Relaxed crystal structures

LiIrTl2H6 (P-3m1), relaxed in r2SCAN:
{"group": "P-3m1", "cell": {"a": 5.557, "c": 5.008}, "sites": [["Li", "1a", 0, 0, 0], ["Ir", "1b", 0, 0, 0.5], ["Tl", "2d", "1/3", "2/3", 0.2466], ["H", "6i", 0.1421, 0.8579, 0.693]]}

Na2LiIrH6 (Fm-3m), relaxed in r2SCAN:
{"group": "Fm-3m", "cell": {"a": 7.219}, "sites": [["Ir", "4a", 0, 0, 0], ["Li", "4b", 0.5, 0.5, 0.5], ["Na", "8c", 0.25, 0.25, 0.25], ["H", "24e", 0.2308, 0, 0]]}

NaLiMg2H6 (Pmc21), relaxed in r2SCAN:
{"group": "Pmc2_1", "cell": {"a": 7.477, "b": 5.139, "c": 5.302}, "sites": [["Mg", "4c", 0.2409, 0.7497, 0.5], ["Li", "2a", 0, 0.7596, 0.0341], ["Na", "2b", 0.5, 0.7656, 0.9569], ["H", "2a", 0, 0.8722, 0.4425], ["H", "2b", 0.5, 0.6606, 0.5318], ["H", "4c", 0.1852, 0.4314, 0.3161], ["H", "4c", 0.2933, 0.0576, 0.6959]]}

LiMg2MnH6 (P-3m1), relaxed in r2SCAN:
{"group": "P-3m1", "cell": {"a": 4.601, "c": 4.946}, "sites": [["Li", "1a", 0, 0, 0], ["Mn", "1b", 0, 0, 0.5], ["Mg", "2d", "1/3", "2/3", 0.3903], ["H", "6i", 0.1605, 0.8395, 0.703]]}

LiMgNi2H6 (P4/mmm), relaxed in r2SCAN:
{"group": "P4/mmm", "cell": {"a": 3.277, "c": 6.511}, "sites": [["Li", "1a", 0, 0, 0], ["Mg", "1b", 0, 0, 0.5], ["Ni", "2h", 0.5, 0.5, 0.2531], ["H", "1c", 0.5, 0.5, 0], ["H", "1d", 0.5, 0.5, 0.5], ["H", "4i", 0, 0.5, 0.2503]]}

LiMgCo2H6 (P4/mmm), relaxed in r2SCAN:
{"group": "P4/mmm", "cell": {"a": 3.271, "c": 6.459}, "sites": [["Li", "1a", 0, 0, 0], ["Mg", "1b", 0, 0, 0.5], ["Co", "2h", 0.5, 0.5, 0.2527], ["H", "1c", 0.5, 0.5, 0], ["H", "1d", 0.5, 0.5, 0.5], ["H", "4i", 0, 0.5, 0.2411]]}

LiMgCo2H6 (P4/mmm), no spin, relaxed in r2SCAN:
{"group": "P4/mmm", "cell": {"a": 3.227, "c": 6.42}, "sites": [["Li", "1a", 0, 0, 0], ["Mg", "1b", 0, 0, 0.5], ["Co", "2h", 0.5, 0.5, 0.2523], ["H", "1c", 0.5, 0.5, 0], ["H", "1d", 0.5, 0.5, 0.5], ["H", "4i", 0, 0.5, 0.2432]]}

LiNi2ZnH6 (P4/mmm), relaxed in r2SCAN:
{"group": "P4/mmm", "cell": {"a": 3.205, "c": 6.563}, "sites": [["Li", "1a", 0, 0, 0], ["Zn", "1b", 0, 0, 0.5], ["Ni", "2h", 0.5, 0.5, 0.2575], ["H", "1c", 0.5, 0.5, 0], ["H", "1d", 0.5, 0.5, 0.5], ["H", "4i", 0, 0.5, 0.2236]]}

LiNi2ZnH6 (R3), relaxed in r2SCAN:
{"group": "R3", "cell": {"a": 4.443, "c": 12.071}, "sites": [["Ni", "3a", 0, 0, 0], ["Ni", "3a", 0, 0, 0.5111], ["Zn", "3a", 0, 0, 0.3026], ["Li", "3a", 0, 0, 0.7752], ["H", "9b", 0.115, 0.3228, 0.0923], ["H", "9b", 0.6594, 0.9267, 0.585]]}

LiMgNi2H6 (Fm-3m), relaxed in r2SCAN:
{"group": "Fm-3m", "cell": {"a": 6.532}, "sites": [["Li", "4a", 0, 0, 0], ["Mg", "4b", 0.5, 0.5, 0.5], ["Ni", "8c", 0.25, 0.25, 0.25], ["H", "24d", 0, 0.25, 0.25]]}

LiV2CrH6 (C2/m), relaxed in r2SCAN:
{"group": "C2/m", "cell": {"a": 4.927, "b": 3.056, "c": 9.802, "beta": 96.13}, "sites": [["Li", "2a", 0, 0, 0], ["V", "4i", 0.3865, 0, 0.754], ["Cr", "2c", 0, 0, 0.5], ["H", "4i", 0.0327, 0, 0.6858], ["H", "4i", 0.2586, 0, 0.1582], ["H", "4i", 0.3533, 0, 0.5627]]}

LiV2CrH6 (C2/m), no spin, relaxed in r2SCAN:
{"group": "C2/m", "cell": {"a": 4.904, "b": 2.886, "c": 9.564, "beta": 93.22}, "sites": [["Li", "2a", 0, 0, 0], ["V", "4i", 0.3616, 0, 0.7487], ["Cr", "2c", 0, 0, 0.5], ["H", "4i", 0.0183, 0, 0.6829], ["H", "4i", 0.2957, 0, 0.1519], ["H", "4i", 0.3418, 0, 0.5606]]}
